Relaxed structures: Pbcn Rh2O3(100) on I-4 Cu2ZnSnS4(001)

2 cells of Rh2O3(100) on 2 of Cu2ZnSnS4(001), with [01-1] along [110]; the film is strained by +4.2% and +0.3% in the plane and −1.3% along its normal. The learned potential PET-MAD placed the film on the substrate, for up to three pairs of terminations. DFT then relaxed up to 6 Å on each side of the interface, with the rest of the substrate held and the rest of the film rigid, and the same atoms of each slab alone.

The interface (20 Cu, 84 O, 56 Rh, 40 S, 10 Sn and 10 Zn atoms), relaxed in r2SCAN+rVV10:
220
Lattice="5.3958 5.3958 0 -5.3958 5.3958 0 0 0 64" pbc="T T F"
Sn -2.011 4.812 6.572
Cu -0.123 2.827 7.491
S 1.45 4.235 7.689
S 3.944 6.588 7.691
S -4.053 4.078 7.791
S -1.204 6.821 7.773
Zn 2.673 2.724 8.862
Zn 2.616 7.963 8.946
Cu 0.039 0.102 8.962
Cu -0.026 5.345 9.024
S 4.023 4.155 10.307
S -1.45 4.073 10.377
S 1.371 6.588 10.396
S -3.949 6.685 10.362
Sn 0.007 2.693 11.704
Cu -2.689 5.389 11.746
Cu 2.738 5.356 11.739
Sn -0.009 8.102 11.687
S -3.968 4.091 13.137
S 1.427 4.091 13.137
S -1.427 6.701 13.137
S 3.968 6.701 13.137
Zn 0 0 14.437
Cu -2.698 2.698 14.437
Cu 2.698 2.698 14.437
Zn 0 5.396 14.437
S 1.305 1.427 15.737
S -1.305 3.968 15.737
S 1.305 6.823 15.737
S -1.305 9.364 15.737
Cu 0 2.698 17.13
Sn -2.698 5.396 17.13
Sn 2.698 5.396 17.13
Cu 0 8.094 17.13
S -1.27 1.393 18.522
S 1.27 4.003 18.522
S -1.27 6.789 18.522
S 1.27 9.399 18.522
Cu 0 0 19.822
Zn -2.698 2.698 19.822
Zn 2.698 2.698 19.822
Cu 0 5.396 19.822
S -1.393 4.125 21.122
S 4.003 4.125 21.122
S -4.003 6.666 21.122
S 1.393 6.666 21.122
Sn 0 2.698 22.514
Cu -2.698 5.396 22.514
Cu 2.698 5.396 22.514
Sn 0 8.094 22.514
S -3.968 4.091 23.906
S 1.427 4.091 23.906
S -1.427 6.701 23.906
S 3.968 6.701 23.906
Zn 0 0 25.206
Cu -2.698 2.698 25.206
Cu 2.698 2.698 25.206
Zn 0 5.396 25.206
S 1.305 1.427 26.506
S -1.305 3.968 26.506
S 1.305 6.823 26.506
S -1.305 9.364 26.506
Cu 0.038 2.744 27.887
Sn -2.716 5.379 27.931
Sn 2.69 5.386 27.892
Cu -0.029 8.091 27.916
S -1.117 1.283 29.213
S 1.529 9.116 29.233
S 1.23 4.073 29.326
S -1.422 6.917 29.322
Cu -5.088 5.193 30.3
Cu -0.025 5.528 30.532
Zn 2.556 2.823 30.834
Sn 3.667 6.87 31.775
S 0.921 1.433 31.886
S -1.336 4.14 31.851
S 4.118 4.29 31.865
S 1.008 7.037 31.935
Zn -3.785 4.037 32.001
Cu -1.184 6.384 32.531
O -2.221 7.365 33.839
O 3.187 7.362 33.845
O -3.311 4.652 33.866
O 2.091 4.674 33.903
Rh -4.061 6.524 34.139
Rh -1.485 9.263 34.135
Rh -1.446 3.837 34.155
Rh 1.351 6.521 34.16
O 0.203 2.668 34.849
O -0.303 5.365 34.871
O 5.088 5.364 34.856
O 0.188 8.064 34.851
Rh -1.377 1.474 35.687
Rh -4.122 4.165 35.679
Rh 1.297 4.175 35.673
Rh -1.397 6.89 35.676
O -2.189 3.422 36.041
O 3.21 3.426 36.026
O -3.317 6.13 36.026
O 2.095 6.115 36.044
O -0.6 0.712 37.414
O 0.481 3.401 37.42
O -0.601 6.111 37.415
O 0.484 8.802 37.414
Rh 1.293 1.488 37.74
Rh -1.409 4.185 37.747
Rh 3.988 4.184 37.743
Rh 1.296 6.88 37.744
O -2.509 2.688 38.506
O -2.999 5.384 38.503
O 2.397 5.384 38.509
O -2.51 8.083 38.502
Rh 1.284 3.878 39.255
Rh -1.4 6.586 39.258
Rh 3.996 6.586 39.258
Rh 1.284 9.274 39.255
O 0.504 1.957 39.568
O -0.616 4.641 39.571
O 0.504 7.353 39.568
O -0.616 10.037 39.571
O -3.311 4.639 40.992
O 2.084 4.639 40.992
O -2.195 7.354 40.997
O 3.201 7.354 40.997
Rh -1.413 3.875 41.309
Rh -4.098 6.583 41.306
Rh 1.298 6.583 41.306
Rh -1.412 9.271 41.309
O 0.189 2.681 42.072
O -0.302 5.385 42.062
O 5.094 5.385 42.062
O 0.189 8.077 42.072
Rh -1.412 1.481 42.831
Rh -4.101 4.191 42.828
Rh 1.295 4.191 42.828
Rh -1.412 6.877 42.831
O -2.201 3.426 43.144
O 3.195 3.426 43.144
O -3.316 6.109 43.144
O 2.08 6.109 43.144
O -0.618 0.717 44.566
O 0.495 3.425 44.565
O -0.618 6.112 44.566
O 0.495 8.82 44.565
Rh 1.286 1.482 44.88
Rh -1.404 4.192 44.881
Rh 3.992 4.192 44.881
Rh 1.286 6.878 44.88
O -2.509 2.684 45.639
O -3 5.386 45.647
O 2.396 5.386 45.647
O -2.509 8.08 45.639
Rh 1.284 3.878 46.401
Rh -1.4 6.586 46.404
Rh 3.996 6.586 46.404
Rh 1.284 9.274 46.401
O 0.504 1.957 46.714
O -0.616 4.641 46.717
O 0.504 7.353 46.714
O -0.616 10.037 46.717
O -3.311 4.639 48.138
O 2.084 4.639 48.138
O -2.195 7.354 48.143
O 3.201 7.354 48.143
Rh -1.413 3.875 48.455
Rh -4.098 6.583 48.452
Rh 1.298 6.583 48.452
Rh -1.412 9.271 48.455
O 0.189 2.681 49.218
O -0.302 5.385 49.209
O 5.094 5.385 49.209
O 0.189 8.077 49.218
Rh -1.412 1.481 49.977
Rh -4.101 4.191 49.974
Rh 1.295 4.191 49.974
Rh -1.412 6.877 49.977
O -2.201 3.426 50.29
O 3.195 3.426 50.29
O -3.316 6.109 50.29
O 2.08 6.109 50.29
O -0.618 0.717 51.712
O 0.495 3.425 51.711
O -0.618 6.112 51.712
O 0.495 8.82 51.711
Rh 1.286 1.482 52.027
Rh -1.404 4.192 52.027
Rh 3.992 4.192 52.027
Rh 1.286 6.878 52.027
O -2.514 2.683 52.783
O -2.999 5.38 52.787
O 2.397 5.38 52.787
O -2.514 8.079 52.783
Rh 1.278 3.875 53.54
Rh -1.397 6.574 53.54
Rh 3.999 6.574 53.54
Rh 1.278 9.271 53.54
O 0.484 1.962 53.866
O -0.601 4.66 53.87
O 0.484 7.357 53.866
O -0.601 10.056 53.87
O -3.314 4.625 55.27
O 2.082 4.625 55.27
O -2.202 7.325 55.267
O 3.194 7.325 55.267
Rh -1.381 3.882 55.632
Rh -4.133 6.58 55.632
Rh 1.262 6.58 55.632
Rh -1.381 9.278 55.632
O 0.198 2.701 56.453
O -0.314 5.398 56.453
O 5.082 5.398 56.453
O 0.198 8.097 56.453
Rh -1.507 1.53 57.072
Rh -4.008 4.229 57.076
Rh 1.388 4.229 57.076
Rh -1.507 6.926 57.072
O -2.232 3.367 57.404
O 3.164 3.367 57.404
O -3.281 6.064 57.402
O 2.115 6.064 57.402

The strained slab of Pbcn Rh2O3(100) alone (84 O and 56 Rh atoms), relaxed in r2SCAN+rVV10:
140
Lattice="5.3958 5.3958 0 -5.3958 5.3958 0 0 0 38.4" pbc="T T F"
O -3.291 4.702 7.455
O 2.105 4.702 7.455
O -2.236 7.4 7.456
O 3.16 7.4 7.455
Rh -1.521 3.837 7.788
Rh -4.005 6.535 7.789
Rh 1.39 6.535 7.788
Rh -1.522 9.233 7.788
O 0.186 2.664 8.421
O -0.317 5.362 8.421
O 5.079 5.362 8.421
O 0.186 8.06 8.421
Rh -1.379 1.488 9.226
Rh -4.147 4.185 9.225
Rh 1.249 4.185 9.225
Rh -1.379 6.884 9.226
O -2.208 3.44 9.587
O 3.188 3.439 9.587
O -3.318 6.135 9.587
O 2.077 6.136 9.587
O -0.594 0.714 10.98
O 0.463 3.41 10.977
O -0.594 6.109 10.981
O 0.463 8.806 10.977
Rh 1.278 1.499 11.299
Rh -1.407 4.199 11.301
Rh 3.989 4.199 11.301
Rh 1.278 6.894 11.299
O -2.515 2.696 12.054
O -3.008 5.394 12.058
O 2.388 5.394 12.058
O -2.515 8.092 12.054
Rh 1.278 3.882 12.812
Rh -1.407 6.59 12.815
Rh 3.989 6.59 12.815
Rh 1.278 9.277 12.812
O 0.497 1.961 13.125
O -0.622 4.644 13.128
O 0.497 7.357 13.125
O -0.622 10.04 13.128
O -3.318 4.643 14.549
O 2.078 4.643 14.549
O -2.201 7.358 14.554
O 3.195 7.358 14.554
Rh -1.419 3.879 14.866
Rh -4.104 6.587 14.863
Rh 1.292 6.587 14.863
Rh -1.419 9.274 14.866
O 0.183 2.685 15.629
O -0.308 5.389 15.62
O 5.088 5.389 15.62
O 0.183 8.081 15.629
Rh -1.418 1.485 16.388
Rh -4.107 4.195 16.385
Rh 1.289 4.195 16.385
Rh -1.418 6.88 16.388
O -2.207 3.429 16.701
O 3.188 3.429 16.701
O -3.322 6.112 16.701
O 2.074 6.112 16.701
O -0.624 0.72 18.123
O 0.489 3.428 18.122
O -0.624 6.116 18.123
O 0.489 8.824 18.122
Rh 1.28 1.486 18.438
Rh -1.41 4.195 18.438
Rh 3.986 4.195 18.438
Rh 1.28 6.881 18.438
O -2.515 2.688 19.196
O -3.006 5.39 19.204
O 2.389 5.389 19.204
O -2.515 8.083 19.196
Rh 1.278 3.882 19.958
Rh -1.407 6.59 19.961
Rh 3.989 6.59 19.961
Rh 1.278 9.277 19.958
O 0.497 1.961 20.271
O -0.622 4.644 20.274
O 0.497 7.357 20.271
O -0.622 10.04 20.274
O -3.318 4.643 21.695
O 2.078 4.643 21.695
O -2.201 7.358 21.7
O 3.195 7.358 21.7
Rh -1.419 3.879 22.012
Rh -4.104 6.587 22.009
Rh 1.292 6.587 22.009
Rh -1.419 9.274 22.012
O 0.183 2.685 22.775
O -0.308 5.389 22.766
O 5.088 5.389 22.766
O 0.183 8.081 22.775
Rh -1.418 1.485 23.534
Rh -4.107 4.195 23.531
Rh 1.289 4.195 23.531
Rh -1.418 6.88 23.534
O -2.207 3.429 23.847
O 3.188 3.429 23.847
O -3.322 6.112 23.848
O 2.074 6.112 23.848
O -0.624 0.72 25.27
O 0.489 3.428 25.268
O -0.624 6.116 25.27
O 0.489 8.824 25.268
Rh 1.28 1.486 25.584
Rh -1.41 4.195 25.584
Rh 3.986 4.195 25.584
Rh 1.28 6.881 25.584
O -2.52 2.687 26.34
O -3.005 5.384 26.344
O 2.39 5.384 26.344
O -2.52 8.082 26.34
Rh 1.272 3.879 27.097
Rh -1.403 6.577 27.098
Rh 3.993 6.577 27.098
Rh 1.272 9.274 27.097
O 0.477 1.965 27.423
O -0.607 4.664 27.427
O 0.477 7.361 27.423
O -0.608 10.059 27.427
O -3.321 4.629 28.827
O 2.075 4.629 28.827
O -2.208 7.329 28.825
O 3.188 7.329 28.825
Rh -1.388 3.886 29.189
Rh -4.14 6.583 29.189
Rh 1.256 6.583 29.189
Rh -1.388 9.281 29.189
O 0.192 2.705 30.01
O -0.32 5.401 30.01
O 5.075 5.401 30.01
O 0.192 8.1 30.01
Rh -1.514 1.534 30.63
Rh -4.014 4.233 30.633
Rh 1.381 4.233 30.633
Rh -1.514 6.93 30.63
O -2.238 3.371 30.961
O 3.158 3.371 30.961
O -3.287 6.068 30.959
O 2.108 6.068 30.959

The interface (20 Cu, 84 O, 56 Rh, 40 S, 10 Sn and 10 Zn atoms), relaxed in r2SCAN+rVV10:
220
Lattice="5.3958 5.3958 0 -5.3958 5.3958 0 0 0 64" pbc="T T F"
Cu 2.668 2.717 6.715
Zn 0.033 10.752 6.887
S -1.291 3.991 7.275
S 1.276 6.786 7.27
S 1.306 1.464 7.67
S -1.312 9.31 7.666
Cu -0.228 2.874 8.887
Sn -2.445 5.202 8.862
Sn 2.458 5.595 8.853
Cu 0.237 7.917 8.884
S -1.304 1.371 10.258
S 1.247 4.002 10.256
S -1.238 6.794 10.262
S 1.303 9.428 10.254
Zn 2.698 2.699 11.536
Cu 5.391 5.397 11.548
Zn -2.701 2.701 11.565
Cu 0.001 5.392 11.579
S -1.393 4.125 12.855
S 4.003 4.125 12.855
S -4.003 6.666 12.855
S 1.393 6.666 12.855
Sn 0 2.698 14.248
Cu -2.698 5.396 14.248
Cu 2.698 5.396 14.248
Sn 0 8.094 14.248
S -3.968 4.091 15.64
S 1.427 4.091 15.64
S -1.427 6.701 15.64
S 3.968 6.701 15.64
Zn 0 0 16.94
Cu -2.698 2.698 16.94
Cu 2.698 2.698 16.94
Zn 0 5.396 16.94
S 1.305 1.427 18.24
S -1.305 3.968 18.24
S 1.305 6.823 18.24
S -1.305 9.364 18.24
Cu 0 2.698 19.632
Sn -2.698 5.396 19.632
Sn 2.698 5.396 19.632
Cu 0 8.094 19.632
S -1.27 1.393 21.024
S 1.27 4.003 21.024
S -1.27 6.789 21.024
S 1.27 9.399 21.024
Cu 0 0 22.324
Zn -2.698 2.698 22.324
Zn 2.698 2.698 22.324
Cu 0 5.396 22.324
S -1.393 4.125 23.624
S 4.003 4.125 23.624
S -4.003 6.666 23.624
S 1.393 6.666 23.624
Sn 0 2.698 25.016
Cu -2.698 5.396 25.016
Cu 2.698 5.396 25.016
Sn 0 8.094 25.016
S -3.968 4.091 26.409
S 1.427 4.091 26.409
S -1.427 6.701 26.409
S 3.968 6.701 26.409
Cu -2.679 2.712 27.703
Cu 2.698 2.699 27.718
Zn -0.026 5.371 27.73
Zn -0.024 10.765 27.715
S 1.217 1.491 28.971
S 1.423 6.718 28.954
S -1.277 9.322 29.045
S -1.474 4.114 29.053
Cu -0.165 2.825 30.333
Cu 0.131 7.998 30.294
Sn 2.742 5.328 30.545
Sn -2.877 5.551 30.569
S 1.447 3.547 31.74
S -0.917 1.191 31.75
S -1.254 6.951 31.783
S 1.532 8.973 31.778
Cu 0.595 5.772 32.106
Zn -1.714 3.267 32.556
O -0.821 4.606 33.684
O 1.91 5.703 33.697
O -3.514 5.772 33.736
O 4.597 4.63 33.755
Rh 1.106 3.861 34.009
Rh 3.802 6.431 34.003
Rh -1.669 6.497 34.005
Rh 1.059 9.362 33.986
O -0.093 2.225 34.733
O 2.614 2.734 34.727
O -0.103 7.649 34.695
O 2.612 8.165 34.675
Rh -3.983 6.542 35.542
Rh 1.403 6.553 35.505
Rh -1.276 9.223 35.526
Rh -1.276 3.825 35.552
O 0.669 4.617 35.888
O -2.033 5.737 35.887
O 3.345 5.752 35.88
O 0.652 10.028 35.893
O 0.64 1.947 37.284
O -2.057 3.03 37.268
O 0.642 7.341 37.259
O -2.057 8.417 37.274
Rh 1.42 3.838 37.601
Rh -1.278 6.531 37.599
Rh 4.116 6.536 37.597
Rh 1.415 9.234 37.595
O -0.079 4.939 38.361
O -2.777 5.431 38.358
O 2.617 5.43 38.355
O -0.082 10.335 38.36
Rh 1.12 1.144 39.112
Rh -1.588 3.828 39.109
Rh 3.808 3.828 39.109
Rh 1.12 6.54 39.112
O -0.825 1.928 39.425
O 1.887 3.048 39.423
O -0.825 7.324 39.425
O 1.887 8.444 39.423
O -0.827 4.628 40.846
O 4.569 4.628 40.846
O -3.508 5.745 40.851
O 1.888 5.745 40.851
Rh 1.117 3.842 41.16
Rh -1.591 6.527 41.163
Rh 3.805 6.527 41.163
Rh 1.117 9.238 41.16
O -0.081 2.242 41.917
O 2.611 2.733 41.926
O -0.081 7.638 41.917
O 2.611 8.129 41.926
Rh -1.275 3.839 42.682
Rh -3.985 6.528 42.685
Rh 1.411 6.528 42.685
Rh -1.275 9.235 42.682
O 0.642 4.624 42.999
O -2.041 5.739 42.998
O 3.355 5.739 42.998
O 0.642 10.02 42.999
O 0.646 1.926 44.421
O -2.042 3.039 44.419
O 0.646 7.322 44.421
O -2.042 8.435 44.419
Rh 1.412 3.83 44.735
Rh -1.274 6.536 44.735
Rh 4.121 6.536 44.735
Rh 1.412 9.226 44.735
O -0.08 4.94 45.501
O -2.782 5.431 45.493
O 2.614 5.431 45.493
O -0.08 10.335 45.501
Rh 1.12 1.144 46.258
Rh -1.588 3.828 46.255
Rh 3.808 3.828 46.255
Rh 1.12 6.54 46.258
O -0.825 1.928 46.571
O 1.887 3.048 46.569
O -0.825 7.324 46.571
O 1.887 8.444 46.569
O -0.827 4.628 47.992
O 4.569 4.628 47.992
O -3.508 5.745 47.998
O 1.888 5.745 47.998
Rh 1.117 3.842 48.306
Rh -1.591 6.527 48.309
Rh 3.805 6.527 48.309
Rh 1.117 9.238 48.306
O -0.081 2.242 49.063
O 2.611 2.733 49.072
O -0.081 7.638 49.063
O 2.611 8.129 49.072
Rh -1.275 3.839 49.828
Rh -3.985 6.528 49.831
Rh 1.411 6.528 49.831
Rh -1.275 9.235 49.828
O 0.642 4.624 50.145
O -2.041 5.739 50.145
O 3.355 5.739 50.145
O 0.642 10.02 50.145
O 0.646 1.926 51.567
O -2.042 3.039 51.565
O 0.646 7.322 51.567
O -2.042 8.435 51.565
Rh 1.412 3.83 51.881
Rh -1.274 6.536 51.881
Rh 4.121 6.536 51.881
Rh 1.412 9.226 51.881
O -0.086 4.941 52.641
O -2.783 5.426 52.637
O 2.613 5.426 52.637
O -0.086 10.336 52.641
Rh 1.108 1.147 53.395
Rh -1.591 3.822 53.394
Rh 3.805 3.822 53.394
Rh 1.108 6.543 53.395
O -0.806 1.943 53.724
O 1.891 3.027 53.721
O -0.806 7.339 53.724
O 1.891 8.423 53.721
O -0.841 4.625 55.124
O 4.555 4.625 55.124
O -3.537 5.738 55.122
O 1.859 5.738 55.122
Rh 1.114 3.806 55.486
Rh -1.584 6.558 55.487
Rh 3.812 6.558 55.487
Rh 1.114 9.202 55.486
O -0.068 2.23 56.308
O 2.631 2.742 56.308
O -0.068 7.626 56.308
O 2.631 8.138 56.308
Rh -1.237 3.932 56.93
Rh -3.936 6.433 56.927
Rh 1.46 6.433 56.927
Rh -1.237 9.328 56.93
O 0.598 4.659 57.257
O -2.099 5.708 57.258
O 3.297 5.708 57.258
O 0.598 10.055 57.257
